Relaxed point defects in TcAl2 (I4/mmm)

Each is one defect in a periodic cell, named by the atoms that it adds and removes. Nearby atoms may have rearranged, and its site needn't be the most stable one. Unless it was free, the lattice is the bulk crystal's, which may come from another functional.

One Tc vacancy (Al36Tc17, net moment 9.9 μB), relaxed in r2SCAN:
53
Lattice="0 -9.5403 0 -3.1801 -3.1801 8.492 -7.9502 4.7701 -4.246" pbc="T T T"
Al -6.468 -3.3 -2.931
Al -6.4 -0.06 -2.898
Al -6.378 3.344 -2.923
Al -7.987 -1.706 -1.354
Al -4.884 -1.694 -1.359
Al -4.838 1.637 -1.372
Al -7.886 1.696 -1.373
Al -4.644 -4.722 -1.345
Al -8.022 -4.752 -1.172
Tc -9.447 0.02 -0.062
Tc -3.11 -6.405 -0.017
Tc -0.063 -6.399 -0.001
Tc -6.313 -6.282 0.027
Tc -6.396 -3.251 0.044
Tc -3.11 -3.076 0
Tc -6.392 -0.007 -0.016
Tc -3.301 -0.043 -0.028
Al -1.616 -8.072 1.314
Al -4.784 -7.933 1.335
Al -4.655 -4.722 1.334
Al -1.492 -1.481 1.305
Al -7.902 1.663 1.341
Al -8.045 -4.824 1.428
Al -1.531 -4.728 1.352
Al -4.869 -1.659 1.355
Al -7.996 -1.619 1.351
Al -3.086 -3.126 2.818
Al -3.229 -9.613 2.905
Al -9.638 -6.469 2.941
Al -6.262 -6.292 2.891
Al -3.135 -6.331 2.895
Al -9.599 -3.222 2.894
Al -6.475 -3.229 2.911
Al -6.346 -0.017 2.911
Al -9.515 0.122 2.932
Tc -8.021 -4.875 4.246
Tc -4.734 -4.699 4.202
Tc -4.818 -1.668 4.219
Tc -11.067 -1.551 4.247
Tc -1.59 -1.59 4.246
Tc -1.683 -7.97 4.308
Tc -7.83 -7.907 4.274
Tc -4.738 -7.943 4.262
Tc -8.021 -1.545 4.263
Al -3.108 -3.198 5.418
Al -6.292 -9.588 5.618
Al -3.244 -9.646 5.619
Al -6.246 -6.256 5.605
Al -3.143 -6.245 5.6
Al -6.487 -3.228 5.591
Al -4.731 -7.89 7.144
Al -4.752 -11.294 7.169
Al -4.662 -4.65 7.177

One Al vacancy (Al35Tc18, net moment 7.4 μB), relaxed in r2SCAN:
53
Lattice="0 -9.5403 0 -3.1801 -3.1801 8.492 -7.9502 4.7701 -4.246" pbc="T T T"
Al -6.336 -3.141 -2.9
Al -6.413 -0.019 -2.899
Al -6.455 3.129 -2.932
Al -4.794 -4.87 -1.352
Al -7.979 -1.638 -1.352
Al -4.748 -1.515 -1.368
Al -8.05 1.473 -1.415
Al -4.852 1.586 -1.373
Tc -9.238 -5.996 -0.062
Tc -6.298 -3.219 -0.051
Tc -3.218 -6.441 0
Tc -6.659 -6.305 -0.034
Tc -9.493 -3.459 -0.035
Tc -3.206 -3.152 0.007
Tc -0.074 -3.207 -0.009
Tc -6.417 -0.006 -0.048
Tc -3.144 0.034 -0.01
Al -1.462 -8.047 1.322
Al -4.932 -7.922 1.284
Al -4.75 -4.843 1.344
Al -1.676 -4.846 1.335
Al -7.937 -1.652 1.302
Al -4.781 -1.526 1.29
Al -1.485 -1.469 1.303
Al -8.032 1.481 1.347
Al -7.753 -4.554 1.518
Al -3.304 -9.486 2.789
Al -9.568 -0.166 2.837
Al -3.166 -6.523 2.854
Al -6.447 -6.421 2.917
Al -9.44 -6.202 2.867
Al -9.595 -3.193 2.937
Al -3.131 -3.088 2.878
Al -6.392 -0.034 2.89
Al -6.193 -3.096 2.95
Tc -11.035 1.601 4.004
Tc -8.065 -7.985 4.229
Tc -4.835 -7.956 4.21
Tc -4.718 -4.821 4.219
Tc -1.666 -4.835 4.22
Tc -7.88 -4.701 4.248
Tc -7.959 -1.633 4.249
Tc -4.701 -1.55 4.237
Al -3.188 -6.511 5.539
Al -6.387 -9.572 5.566
Al -3.281 -9.487 5.629
Al -6.416 -6.395 5.579
Al -6.264 -3.141 5.581
Al -3.104 -3.106 5.571
Al -4.752 -11.106 7.111
Al -4.766 -4.796 7.098
Al -4.863 -7.976 7.168
Tc -3.189 -9.575 8.481
